Relaxed structures from a DFT study of these cases, among others:
- the reaction Al(C2H5)2* + F* + C2H6(g) → Al(C2H5)3* + HF(g) at the added Al atom (originally bonded to 5 F) on α-AlF3(01-12) with one added AlF3 unit
- the reaction Al(C2H5)3* → Al(C2H5)3(g) at the added Al atom (originally bonded to 5 F) on α-AlF3(01-12) with one added AlF3 unit
- the reaction Al* + 3 F* → AlF3(g) at the added Al atom (originally bonded to 5 F) on α-AlF3(01-12) with one added AlF3 unit
- the reaction Al* + 3 F* + 3 C2H6(g) → Al(C2H5)3(g) + 3 HF(g) at the added Al atom (originally bonded to 5 F) on α-AlF3(01-12) with one added AlF3 unit
- the etch reaction AlF3(s) + 3 C2H6(g) → Al(C2H5)3(g) + 3 HF(g) of bulk AlF3 (R-3c)
- gaseous Al(C2H5)3
- the reaction Al(C2H5)2* + F* + Zn(C2H5)2(g) → Al(C2H5)3* + ZnF(C2H5)(g) at the added Al atom (originally bonded to 5 F) on α-AlF3(01-12) with one added AlF3 unit
- the reaction Al* + 3 F* + 3 Zn(C2H5)2(g) → Al(C2H5)3(g) + 3 ZnF(C2H5)(g) at the added Al atom (originally bonded to 5 F) on α-AlF3(01-12) with one added AlF3 unit

They can include metastable forms and reference structures, such as a clean host or a free molecule. Learned potentials proposed many of the starting structures, and made any amorphous part.

A slab (Al49C6F144H15), relaxed in r2SCAN+rVV10 with the first 56 atoms held:
214
Lattice="13.872 0 0 0.5614 13.8607 0 0 0 32.5" pbc="T T F"
F 6.68 0.451 6
F 13.616 0.451 6.001
F 3.353 3.916 6
F 10.285 3.914 6.001
F 6.958 7.379 6.001
F 13.898 7.383 6
F 3.633 10.847 6
F 10.57 10.849 6.001
F 1.965 0.369 7.363
F 8.901 0.369 7.363
F 3.991 1.794 7.396
F 10.927 1.794 7.397
F 5.574 3.834 7.363
F 12.509 3.834 7.362
F 0.663 5.26 7.395
F 7.6 5.259 7.396
F 2.246 7.3 7.363
F 9.181 7.299 7.362
F 4.272 8.725 7.396
F 11.207 8.725 7.395
F 5.854 10.765 7.363
F 12.791 10.765 7.363
F 0.944 12.19 7.396
F 7.88 12.19 7.396
Al 0.153 0.141 7.579
Al 7.089 0.141 7.579
Al 3.762 3.606 7.579
Al 10.697 3.606 7.58
Al 0.434 7.072 7.579
Al 7.37 7.071 7.579
Al 4.042 10.536 7.579
Al 10.978 10.537 7.579
Al 3.605 0.18 7.966
Al 10.541 0.18 7.967
Al 0.277 3.646 7.966
Al 7.214 3.645 7.967
Al 3.886 7.111 7.966
Al 10.822 7.111 7.965
Al 0.559 10.576 7.966
Al 7.494 10.576 7.966
F 6.93 1.913 8.076
F 13.866 1.913 8.076
F 2.002 3.298 8.083
F 8.938 3.297 8.086
F 3.603 5.378 8.076
F 10.539 5.378 8.075
F 5.611 6.763 8.085
F 12.546 6.763 8.082
F 7.211 8.843 8.075
F 14.147 8.843 8.077
F 2.283 10.227 8.084
F 9.219 10.228 8.083
F 3.883 12.308 8.076
F 10.819 12.308 8.077
F 5.891 13.693 8.084
F 12.827 13.693 8.084
F 11.081 3.339 9.42
F 0.81 6.807 9.425
F 7.752 6.804 9.421
F 4.422 10.266 9.417
F 11.357 10.27 9.423
F 1.093 13.732 9.42
F 8.031 13.728 9.42
F 4.122 3.356 9.457
F 3.292 0.596 9.617
F 10.226 0.604 9.615
F 6.907 4.072 9.614
F 13.854 4.074 9.617
F 3.572 7.52 9.617
F 10.51 7.537 9.614
F 7.18 11.001 9.614
F 14.113 11.001 9.614
F 5.458 0.586 10.88
F 12.392 0.597 10.872
F 0.669 2.017 10.879
F 7.618 2.009 10.867
F 2.138 4.065 10.94
F 9.074 4.066 10.865
F 4.276 5.474 10.935
F 11.215 5.485 10.881
F 5.739 7.525 10.867
F 12.672 7.533 10.88
F 0.943 8.949 10.881
F 7.884 8.946 10.877
F 2.405 10.994 10.873
F 9.346 10.994 10.875
F 4.555 12.405 10.873
F 11.492 12.413 10.883
Al 0.274 0.278 11.132
Al 7.21 0.276 11.133
Al 10.82 3.744 11.135
Al 0.552 7.208 11.142
Al 7.488 7.203 11.137
Al 4.16 10.67 11.13
Al 11.096 10.673 11.138
Al 3.891 3.732 11.216
Al 10.679 0.283 11.349
Al 7.362 3.74 11.346
Al 0.693 10.677 11.348
Al 7.632 10.674 11.346
Al 3.744 0.27 11.356
Al 0.42 3.748 11.355
Al 4.024 7.208 11.352
Al 10.959 7.213 11.35
F 3.495 2.019 11.627
F 10.432 2.045 11.614
F 5.624 3.395 11.608
F 12.534 3.421 11.601
F 7.111 5.505 11.616
F 14.031 5.513 11.618
F 2.266 6.895 11.617
F 9.207 6.889 11.611
F 3.771 8.977 11.599
F 10.709 8.976 11.615
F 5.878 10.351 11.61
F 12.812 10.355 11.614
F 7.388 12.437 11.615
F 14.315 12.44 11.612
F 2.546 13.808 11.613
F 9.489 13.815 11.614
F 6.901 0.748 12.868
F 13.83 0.748 12.867
F 10.52 4.209 12.874
F 7.182 7.679 12.871
F 14.11 7.678 12.88
F 3.846 11.133 12.866
F 10.79 11.14 12.878
F 3.638 4.133 12.965
F 11.072 0.011 13.07
F 0.768 3.473 13.076
F 7.798 3.458 13.051
F 11.347 6.943 13.072
F 4.428 6.987 13.063
F 1.074 10.397 13.07
F 8.033 10.399 13.064
F 4.681 13.819 13.075
F 5.788 4.125 14.322
F 9.061 0.648 14.416
F 4.279 2.082 14.372
F 11.21 2.145 14.417
F 12.659 4.108 14.442
F 0.932 5.623 14.444
F 7.905 5.621 14.396
F 2.39 7.609 14.412
F 9.335 7.586 14.422
F 4.566 9.079 14.419
F 11.477 9.08 14.414
F 6.014 11.039 14.383
F 12.938 11.031 14.447
F 1.205 12.533 14.379
F 8.179 12.541 14.392
Al 0.357 0.408 14.508
Al 7.321 0.419 14.508
F 2.103 0.607 14.459
Al 10.919 3.885 14.524
Al 0.655 7.359 14.527
Al 7.592 7.351 14.518
Al 4.271 10.803 14.505
Al 11.193 10.815 14.526
Al 4.057 3.848 14.704
Al 3.889 0.388 14.923
Al 10.818 0.402 14.91
Al 0.56 3.861 14.906
Al 7.493 3.875 14.879
Al 4.162 7.331 14.898
Al 11.096 7.333 14.912
Al 0.839 10.795 14.907
Al 7.77 10.8 14.895
F 3.822 5.582 15.046
F 5.711 0.059 15.102
F 12.613 0.075 15.099
F 0.232 2.044 15.134
F 7.179 2.062 15.127
F 2.322 3.531 15.058
F 9.296 3.552 15.094
F 10.785 5.534 15.128
F 5.974 7.021 15.1
F 12.896 7.036 15.1
F 0.517 9.005 15.15
F 7.461 9.002 15.125
F 2.639 10.483 15.08
F 9.568 10.492 15.107
F 4.148 12.432 15.143
F 11.063 12.462 15.128
F 4.471 3.579 16.432
F 10.532 0.811 16.497
F 0.269 4.235 16.506
F 7.233 4.293 16.473
F 10.81 7.749 16.497
F 3.885 7.754 16.487
F 7.455 11.238 16.472
F 0.593 11.255 16.491
C 3.571 0.841 16.844
H 2.936 1.74 16.792
H 4.595 1.064 17.2
H 2.538 13.295 17.351
H 2.582 5.431 17.517
C 3.482 13.664 17.764
H 4.13 12.795 17.887
H 6.659 2.158 18.119
Al 4.229 2.878 18.06
H 1.715 3.238 18.42
C 2.61 5.197 18.583
H 2.698 0.188 18.763
C 2.633 3.675 18.827
C 5.935 2.456 18.888
H 6.707 4.493 19.037
H 1.73 5.661 19.034
H 3.49 5.699 18.993
H 5.819 1.585 19.544
C 6.505 3.641 19.688
H 2.606 3.473 19.904
H 7.444 3.381 20.181
H 5.813 3.973 20.467

A slab (Al49C6F144H15), relaxed in r2SCAN+rVV10 with the first 56 atoms held:
214
Lattice="13.872 0 0 0.5614 13.8607 0 0 0 32.5" pbc="T T F"
F 6.68 0.451 6
F 13.616 0.451 6.001
F 3.353 3.916 6
F 10.285 3.914 6.001
F 6.958 7.379 6.001
F 13.898 7.383 6
F 3.633 10.847 6
F 10.57 10.849 6.001
F 1.965 0.369 7.363
F 8.901 0.369 7.363
F 3.991 1.794 7.396
F 10.927 1.794 7.397
F 5.574 3.834 7.363
F 12.509 3.834 7.362
F 0.663 5.26 7.395
F 7.6 5.259 7.396
F 2.246 7.3 7.363
F 9.181 7.299 7.362
F 4.272 8.725 7.396
F 11.207 8.725 7.395
F 5.854 10.765 7.363
F 12.791 10.765 7.363
F 0.944 12.19 7.396
F 7.88 12.19 7.396
Al 0.153 0.141 7.579
Al 7.089 0.141 7.579
Al 3.762 3.606 7.579
Al 10.697 3.606 7.58
Al 0.434 7.072 7.579
Al 7.37 7.071 7.579
Al 4.042 10.536 7.579
Al 10.978 10.537 7.579
Al 3.605 0.18 7.966
Al 10.541 0.18 7.967
Al 0.277 3.646 7.966
Al 7.214 3.645 7.967
Al 3.886 7.111 7.966
Al 10.822 7.111 7.965
Al 0.559 10.576 7.966
Al 7.494 10.576 7.966
F 6.93 1.913 8.076
F 13.866 1.913 8.076
F 2.002 3.298 8.083
F 8.938 3.297 8.086
F 3.603 5.378 8.076
F 10.539 5.378 8.075
F 5.611 6.763 8.085
F 12.546 6.763 8.082
F 7.211 8.843 8.075
F 14.147 8.843 8.077
F 2.283 10.227 8.084
F 9.219 10.228 8.083
F 3.883 12.308 8.076
F 10.819 12.308 8.077
F 5.891 13.693 8.084
F 12.827 13.693 8.084
F 4.143 3.338 9.422
F 11.074 3.344 9.425
F 0.811 6.8 9.417
F 7.746 6.805 9.425
F 4.417 10.266 9.429
F 11.351 10.27 9.421
F 8.039 13.73 9.413
F 1.071 13.765 9.478
F 3.284 0.616 9.604
F 10.253 0.61 9.619
F 13.837 4.047 9.619
F 6.895 4.073 9.614
F 3.574 7.528 9.618
F 10.503 7.535 9.613
F 7.183 11 9.614
F 14.121 10.998 9.613
F 5.466 0.601 10.835
F 7.604 2.02 10.875
F 2.132 4.06 10.873
F 9.06 4.07 10.873
F 4.275 5.476 10.896
F 11.205 5.486 10.882
F 5.735 7.523 10.882
F 12.667 7.534 10.876
F 0.946 8.938 10.862
F 7.887 8.946 10.886
F 2.416 10.983 10.902
F 9.344 10.998 10.88
F 4.575 12.403 10.87
F 11.492 12.414 10.881
F 12.406 0.608 10.972
F 0.672 2.011 10.966
Al 7.212 0.278 11.122
Al 3.878 3.736 11.136
Al 10.813 3.746 11.142
Al 0.549 7.206 11.131
Al 7.487 7.208 11.14
Al 11.097 10.676 11.137
Al 4.167 10.666 11.153
Al 0.285 0.269 11.264
Al 3.752 0.275 11.308
Al 7.351 3.748 11.347
Al 10.955 7.215 11.349
Al 0.692 10.666 11.343
Al 7.634 10.677 11.349
Al 10.685 0.286 11.358
Al 0.412 3.745 11.356
Al 4.02 7.206 11.356
F 3.508 2.035 11.612
F 10.415 2.052 11.615
F 5.598 3.419 11.612
F 12.525 3.435 11.622
F 7.099 5.509 11.619
F 14.029 5.514 11.591
F 2.267 6.883 11.612
F 9.2 6.887 11.614
F 3.778 8.965 11.623
F 10.699 8.976 11.611
F 5.888 10.339 11.606
F 12.805 10.339 11.598
F 7.379 12.442 11.611
F 14.317 12.41 11.629
F 2.593 13.786 11.617
F 9.482 13.819 11.596
F 6.894 0.745 12.86
F 3.572 4.177 12.885
F 10.485 4.22 12.876
F 7.172 7.673 12.88
F 14.116 7.659 12.871
F 3.906 11.119 12.895
F 10.792 11.137 12.875
F 4.224 0.027 13.015
F 0.078 0.646 13.015
F 11.02 0.007 13.073
F 7.736 3.475 13.071
F 0.819 3.553 13.067
F 4.408 6.93 13.079
F 11.336 6.941 13.07
F 1.041 10.333 13.051
F 8.018 10.41 13.074
F 1.239 12.464 14.338
F 2.226 0.705 14.39
F 9.051 0.668 14.403
F 11.193 2.171 14.425
F 5.717 4.116 14.399
F 12.637 4.176 14.412
F 7.867 5.613 14.431
F 2.399 7.58 14.426
F 9.319 7.578 14.422
F 4.593 9.06 14.427
F 11.472 9.079 14.397
F 6.017 11.062 14.434
F 8.176 12.544 14.416
Al 7.33 0.42 14.498
F 4.307 2.15 14.544
Al 3.975 3.9 14.537
Al 10.905 3.9 14.522
F 0.949 5.626 14.455
Al 0.648 7.353 14.523
Al 7.581 7.352 14.528
Al 11.187 10.818 14.526
F 12.927 11.033 14.482
Al 4.279 10.791 14.572
Al 0.44 0.351 14.838
Al 3.922 0.381 14.774
Al 10.819 0.405 14.902
Al 0.527 3.871 14.894
Al 7.48 3.865 14.907
Al 4.16 7.336 14.918
Al 11.089 7.339 14.909
Al 0.839 10.788 14.868
Al 7.776 10.796 14.914
F 0.171 2.137 15.017
F 2.629 10.428 15.005
F 4.096 12.494 15.048
F 12.549 0.049 15.051
F 5.694 0.069 15.068
F 7.16 2.057 15.12
F 2.356 3.552 15.108
F 9.273 3.568 15.106
F 3.848 5.536 15.149
F 10.753 5.546 15.14
F 5.961 7.014 15.113
F 12.885 7.022 15.09
F 0.507 8.985 15.131
F 7.445 9 15.136
F 9.562 10.468 15.1
F 11.016 12.456 15.131
F 3.772 0.642 16.522
F 10.49 0.821 16.486
F 7.152 4.248 16.494
F 0.271 4.258 16.499
F 3.874 7.748 16.506
F 10.801 7.776 16.489
F 0.66 11.139 16.495
F 7.493 11.224 16.502
H 4.887 10.998 16.748
H 2.106 13.066 16.726
C 0.956 0.142 16.799
H 1.532 1.076 16.878
H 3.191 10.579 17.231
C 4.181 10.854 17.591
H 13.047 0.929 17.738
H 13.677 13.03 17.684
C 13.709 0.068 17.839
H 3.708 3.023 17.859
Al 2.883 0.019 17.995
H 1.945 3.051 17.99
H 4.581 9.986 18.117
C 4.139 12.108 18.471
C 2.869 2.895 18.554
H 5.155 12.321 18.836
H 0.186 0.056 18.877
C 2.915 1.519 19.236
H 2.936 3.715 19.273
H 3.584 11.843 19.382
H 3.832 1.436 19.835
H 2.1 1.444 19.964

A slab (Al49C6F144H15), relaxed in r2SCAN+rVV10 with the first 56 atoms held:
214
Lattice="13.872 0 0 0.5614 13.8607 0 0 0 32.5" pbc="T T F"
F 6.68 0.451 6
F 13.616 0.451 6.001
F 3.353 3.916 6
F 10.285 3.914 6.001
F 6.958 7.379 6.001
F 13.898 7.383 6
F 3.633 10.847 6
F 10.57 10.849 6.001
F 1.965 0.369 7.363
F 8.901 0.369 7.363
F 3.991 1.794 7.396
F 10.927 1.794 7.397
F 5.574 3.834 7.363
F 12.509 3.834 7.362
F 0.663 5.26 7.395
F 7.6 5.259 7.396
F 2.246 7.3 7.363
F 9.181 7.299 7.362
F 4.272 8.725 7.396
F 11.207 8.725 7.395
F 5.854 10.765 7.363
F 12.791 10.765 7.363
F 0.944 12.19 7.396
F 7.88 12.19 7.396
Al 0.153 0.141 7.579
Al 7.089 0.141 7.579
Al 3.762 3.606 7.579
Al 10.697 3.606 7.58
Al 0.434 7.072 7.579
Al 7.37 7.071 7.579
Al 4.042 10.536 7.579
Al 10.978 10.537 7.579
Al 3.605 0.18 7.966
Al 10.541 0.18 7.967
Al 0.277 3.646 7.966
Al 7.214 3.645 7.967
Al 3.886 7.111 7.966
Al 10.822 7.111 7.965
Al 0.559 10.576 7.966
Al 7.494 10.576 7.966
F 6.93 1.913 8.076
F 13.866 1.913 8.076
F 2.002 3.298 8.083
F 8.938 3.297 8.086
F 3.603 5.378 8.076
F 10.539 5.378 8.075
F 5.611 6.763 8.085
F 12.546 6.763 8.082
F 7.211 8.843 8.075
F 14.147 8.843 8.077
F 2.283 10.227 8.084
F 9.219 10.228 8.083
F 3.883 12.308 8.076
F 10.819 12.308 8.077
F 5.891 13.693 8.084
F 12.827 13.693 8.084
F 4.137 3.349 9.432
F 11.076 3.342 9.423
F 0.81 6.797 9.419
F 7.749 6.807 9.424
F 4.423 10.263 9.422
F 11.357 10.265 9.421
F 8.034 13.731 9.416
F 1.074 13.748 9.456
F 3.303 0.596 9.618
F 10.246 0.61 9.616
F 6.902 4.075 9.614
F 13.842 4.06 9.618
F 3.573 7.534 9.617
F 10.508 7.537 9.615
F 7.18 10.998 9.615
F 14.103 11.006 9.606
F 0.941 8.938 10.848
F 5.465 0.597 10.867
F 12.402 0.595 10.938
F 0.666 2.009 10.928
F 7.612 2.02 10.872
F 2.131 4.066 10.893
F 9.067 4.071 10.874
F 4.277 5.486 10.892
F 11.209 5.486 10.881
F 5.737 7.532 10.881
F 12.671 7.531 10.882
F 7.884 8.948 10.882
F 2.409 10.981 10.868
F 9.347 10.993 10.879
F 4.568 12.4 10.874
F 11.495 12.409 10.875
Al 7.21 0.28 11.129
Al 10.816 3.743 11.139
Al 0.552 7.202 11.133
Al 7.488 7.208 11.139
Al 4.164 10.673 11.136
Al 11.099 10.673 11.132
Al 0.284 0.269 11.216
Al 3.882 3.74 11.162
Al 7.354 3.747 11.347
Al 10.957 7.212 11.35
Al 0.693 10.665 11.315
Al 7.631 10.678 11.348
Al 3.754 0.273 11.364
Al 10.682 0.282 11.351
Al 0.416 3.741 11.354
Al 4.024 7.211 11.353
F 3.497 2.038 11.612
F 10.423 2.047 11.615
F 5.607 3.419 11.611
F 12.528 3.429 11.61
F 7.103 5.512 11.615
F 14.033 5.513 11.609
F 2.268 6.894 11.617
F 9.205 6.892 11.616
F 3.774 8.976 11.615
F 10.709 8.976 11.615
F 5.879 10.349 11.619
F 12.815 10.341 11.608
F 7.386 12.439 11.612
F 14.322 12.407 11.625
F 2.571 13.788 11.609
F 9.487 13.814 11.594
F 6.916 0.75 12.861
F 3.606 4.224 12.895
F 10.509 4.217 12.876
F 7.181 7.675 12.88
F 14.118 7.684 12.876
F 3.837 11.134 12.88
F 10.806 11.139 12.875
F 0.027 0.672 12.965
F 1.08 10.308 13.03
F 0.793 3.499 13.065
F 7.758 3.485 13.066
F 11.344 6.941 13.074
F 4.415 6.967 13.079
F 8.031 10.399 13.065
F 4.735 13.825 13.063
F 11.594 13.856 13.065
F 4.31 2.145 14.241
F 1.199 12.442 14.292
F 2.162 0.623 14.352
F 9.062 0.636 14.418
F 11.203 2.152 14.414
F 5.756 4.123 14.427
F 12.659 4.129 14.427
F 0.943 5.615 14.414
F 7.881 5.622 14.425
F 2.395 7.586 14.421
F 9.331 7.578 14.442
F 11.476 9.074 14.4
F 6.014 11.052 14.387
F 8.182 12.535 14.391
Al 7.325 0.415 14.503
Al 10.926 3.887 14.52
Al 0.659 7.339 14.518
Al 7.586 7.356 14.528
F 4.545 9.097 14.455
Al 4.275 10.841 14.525
Al 11.18 10.805 14.523
F 12.947 10.997 14.495
Al 4.013 3.854 14.56
Al 0.433 0.357 14.705
Al 0.859 10.761 14.787
Al 10.824 0.398 14.895
Al 3.89 0.466 14.936
Al 0.556 3.845 14.896
Al 7.504 3.87 14.907
Al 4.16 7.326 14.918
Al 11.097 7.328 14.912
Al 7.766 10.804 14.897
F 12.573 0.042 15.034
F 2.349 3.53 15.041
F 5.72 0.083 15.091
F 0.218 2.084 15.094
F 7.207 2.065 15.111
F 9.302 3.567 15.097
F 3.851 5.531 15.121
F 10.79 5.537 15.136
F 5.962 7.032 15.112
F 12.906 7.041 15.098
F 7.45 9.005 15.127
F 2.63 10.497 15.1
F 9.561 10.472 15.103
F 11.058 12.44 15.137
F 0.541 9.004 15.157
F 4.147 12.467 15.173
F 1.358 13.769 16.407
F 10.531 0.799 16.487
F 0.303 4.281 16.486
F 7.238 4.266 16.503
F 3.851 7.738 16.503
F 10.84 7.766 16.497
F 0.609 11.224 16.473
F 7.464 11.23 16.477
H 4.086 3.33 16.581
C 3.723 1.141 16.784
H 5.559 2.375 16.847
H 2.679 1.289 17.077
C 4.5 2.427 17.091
H 4.1 0.375 17.472
H 3.556 12.074 17.673
Al 1.052 12.53 17.695
H 12.427 12.908 17.932
H 2.539 9.778 18.039
H 12.883 1.353 18.13
H 4.43 2.738 18.137
C 2.76 11.931 18.414
C 13.29 13.076 18.588
C 2.736 10.461 18.87
C 12.755 0.699 18.996
H 3.686 10.15 19.311
H 3.052 12.571 19.256
H 11.826 1.004 19.484
H 13.109 12.453 19.471
H 1.962 10.283 19.621
H 13.572 0.917 19.689

A slab (Al49C6F144H15), relaxed in r2SCAN+rVV10 with the first 56 atoms held:
214
Lattice="13.872 0 0 0.5614 13.8607 0 0 0 32.5" pbc="T T F"
F 6.68 0.451 6
F 13.616 0.451 6.001
F 3.353 3.916 6
F 10.285 3.914 6.001
F 6.958 7.379 6.001
F 13.898 7.383 6
F 3.633 10.847 6
F 10.57 10.849 6.001
F 1.965 0.369 7.363
F 8.901 0.369 7.363
F 3.991 1.794 7.396
F 10.927 1.794 7.397
F 5.574 3.834 7.363
F 12.509 3.834 7.362
F 0.663 5.26 7.395
F 7.6 5.259 7.396
F 2.246 7.3 7.363
F 9.181 7.299 7.362
F 4.272 8.725 7.396
F 11.207 8.725 7.395
F 5.854 10.765 7.363
F 12.791 10.765 7.363
F 0.944 12.19 7.396
F 7.88 12.19 7.396
Al 0.153 0.141 7.579
Al 7.089 0.141 7.579
Al 3.762 3.606 7.579
Al 10.697 3.606 7.58
Al 0.434 7.072 7.579
Al 7.37 7.071 7.579
Al 4.042 10.536 7.579
Al 10.978 10.537 7.579
Al 3.605 0.18 7.966
Al 10.541 0.18 7.967
Al 0.277 3.646 7.966
Al 7.214 3.645 7.967
Al 3.886 7.111 7.966
Al 10.822 7.111 7.965
Al 0.559 10.576 7.966
Al 7.494 10.576 7.966
F 6.93 1.913 8.076
F 13.866 1.913 8.076
F 2.002 3.298 8.083
F 8.938 3.297 8.086
F 3.603 5.378 8.076
F 10.539 5.378 8.075
F 5.611 6.763 8.085
F 12.546 6.763 8.082
F 7.211 8.843 8.075
F 14.147 8.843 8.077
F 2.283 10.227 8.084
F 9.219 10.228 8.083
F 3.883 12.308 8.076
F 10.819 12.308 8.077
F 5.891 13.693 8.084
F 12.827 13.693 8.084
F 4.144 3.337 9.42
F 11.074 3.344 9.426
F 0.811 6.8 9.416
F 7.746 6.805 9.424
F 4.416 10.267 9.43
F 11.351 10.27 9.42
F 8.039 13.731 9.413
F 1.071 13.764 9.478
F 3.285 0.615 9.604
F 10.252 0.61 9.619
F 13.837 4.046 9.62
F 6.896 4.074 9.614
F 3.574 7.529 9.617
F 10.502 7.535 9.613
F 7.183 11.001 9.614
F 14.122 10.998 9.613
F 5.466 0.601 10.836
F 7.603 2.021 10.876
F 2.132 4.059 10.87
F 9.06 4.071 10.875
F 4.275 5.476 10.893
F 11.205 5.487 10.883
F 5.735 7.523 10.88
F 12.667 7.533 10.876
F 0.945 8.937 10.861
F 7.888 8.946 10.884
F 2.416 10.982 10.905
F 9.344 10.999 10.878
F 4.576 12.403 10.873
F 11.491 12.415 10.881
F 12.405 0.608 10.97
F 0.672 2.01 10.966
Al 7.212 0.278 11.123
Al 3.878 3.736 11.133
Al 10.814 3.746 11.143
Al 0.549 7.205 11.131
Al 7.486 7.208 11.14
Al 11.096 10.676 11.136
Al 4.167 10.667 11.157
Al 0.285 0.268 11.263
Al 3.752 0.275 11.31
Al 7.351 3.749 11.346
Al 10.954 7.215 11.348
Al 0.691 10.665 11.342
Al 7.634 10.677 11.348
Al 10.684 0.286 11.358
Al 0.413 3.744 11.358
Al 4.021 7.207 11.354
F 3.508 2.035 11.611
F 10.415 2.053 11.615
F 5.598 3.42 11.611
F 12.526 3.434 11.624
F 7.099 5.51 11.619
F 14.03 5.513 11.591
F 2.268 6.882 11.611
F 9.2 6.887 11.614
F 3.779 8.965 11.625
F 10.697 8.977 11.61
F 5.89 10.338 11.607
F 12.804 10.339 11.597
F 7.379 12.442 11.611
F 14.316 12.409 11.627
F 2.593 13.786 11.618
F 9.481 13.82 11.597
F 6.893 0.746 12.861
F 3.569 4.179 12.88
F 10.49 4.219 12.878
F 7.17 7.674 12.879
F 14.115 7.654 12.872
F 3.908 11.119 12.899
F 10.791 11.138 12.875
F 4.225 0.029 13.018
F 0.076 0.644 13.012
F 1.035 10.327 13.049
F 11.017 0.008 13.073
F 7.738 3.476 13.07
F 0.821 3.555 13.07
F 4.411 6.93 13.077
F 11.334 6.942 13.07
F 8.023 10.409 13.072
F 1.235 12.46 14.329
F 2.225 0.704 14.389
F 9.05 0.67 14.408
F 11.193 2.171 14.43
F 5.719 4.118 14.393
F 12.641 4.175 14.427
F 7.867 5.615 14.428
F 2.399 7.579 14.417
F 9.318 7.581 14.42
F 4.595 9.061 14.429
F 11.469 9.079 14.396
F 6.019 11.067 14.419
F 8.174 12.547 14.413
Al 7.328 0.422 14.5
F 4.311 2.151 14.54
Al 3.978 3.901 14.528
Al 10.907 3.901 14.525
F 0.95 5.622 14.469
Al 0.648 7.35 14.523
Al 7.579 7.354 14.527
Al 11.184 10.818 14.527
F 12.925 11.031 14.483
Al 4.281 10.792 14.581
Al 0.437 0.344 14.833
Al 3.921 0.384 14.778
Al 10.818 0.405 14.905
Al 0.532 3.864 14.903
Al 7.482 3.867 14.903
Al 4.159 7.336 14.913
Al 11.088 7.34 14.907
Al 0.837 10.785 14.864
Al 7.773 10.799 14.908
F 12.548 0.046 15.048
F 0.174 2.13 15.014
F 2.625 10.429 14.995
F 5.692 0.074 15.077
F 7.159 2.06 15.119
F 2.365 3.547 15.113
F 9.275 3.569 15.106
F 3.849 5.535 15.142
F 10.752 5.547 15.139
F 5.96 7.015 15.114
F 12.883 7.021 15.089
F 0.507 8.981 15.132
F 7.442 9.002 15.136
F 9.559 10.47 15.103
F 4.096 12.499 15.053
F 11.015 12.456 15.131
F 3.758 0.659 16.53
F 10.494 0.814 16.491
F 0.29 4.234 16.513
F 7.153 4.253 16.49
F 3.864 7.743 16.502
F 10.799 7.777 16.487
F 0.662 11.135 16.492
F 7.481 11.23 16.494
H 4.953 10.966 16.675
H 2.097 13.042 16.709
C 0.95 0.119 16.789
H 1.532 1.048 16.878
H 3.269 10.484 17.172
C 4.251 10.798 17.52
H 13.056 0.916 17.744
H 13.667 13.018 17.679
C 13.709 0.048 17.836
H 4.689 9.944 18.038
Al 3.437 13.819 17.979
C 4.172 12.048 18.401
H 5.18 12.284 18.773
H 0.196 0.027 18.871
H 2.094 2.078 19.157
H 3.815 1.863 19.297
H 3.622 11.761 19.309
C 2.861 1.323 19.367
C 2.689 0.79 20.798
H 1.727 0.29 20.932
H 3.463 0.062 21.053
H 2.742 1.589 21.542
